Relaxed crystal structures

K2PdTe2 (Immm), relaxed in r2SCAN+rVV10:
{"group": "Immm", "cell": {"a": 3.995, "b": 7.851, "c": 10.169}, "sites": [["Pd", "2a", 0, 0, 0], ["Te", "4h", 0.5, 0.2235, 0], ["K", "4j", 0, 0.5, 0.2016]]}

KSbTe2 (R-3m), relaxed in r2SCAN+rVV10:
{"group": "R-3m", "cell": {"a": 4.444, "c": 24.592}, "sites": [["K", "3a", 0, 0, 0], ["Sb", "3b", 0, 0, 0.5], ["Te", "6c", 0, 0, 0.2366]]}

KSbTe2 (P63/mmc), relaxed in r2SCAN+rVV10:
{"group": "P6_3/mmc", "cell": {"a": 4.431, "c": 16.538}, "sites": [["Sb", "2a", 0, 0, 0], ["K", "2d", "1/3", "2/3", 0.75], ["Te", "4f", "1/3", "2/3", 0.1045]]}

KAsTe2 (R-3m), relaxed in r2SCAN+rVV10:
{"group": "R-3m", "cell": {"a": 4.239, "c": 24.454}, "sites": [["K", "3a", 0, 0, 0], ["As", "3b", 0, 0, 0.5], ["Te", "6c", 0, 0, 0.2317]]}

KSbTe2 (C2/c), relaxed in r2SCAN+rVV10:
{"group": "C2/c", "cell": {"a": 9.311, "b": 10.058, "c": 7.757, "beta": 121.1}, "sites": [["K", "4e", 0, 0.1496, 0.25], ["Sb", "4e", 0, 0.5839, 0.25], ["Te", "8f", 0.2226, 0.4117, 0.2188]]}

KSbTe2 (Fdd2), relaxed in r2SCAN+rVV10:
{"group": "Fdd2", "cell": {"a": 10.244, "b": 13.252, "c": 8.7}, "sites": [["K", "8a", 0, 0, 0], ["Sb", "8a", 0, 0, 0.4765], ["Te", "16b", 0.0437, 0.2683, 0.9386]]}
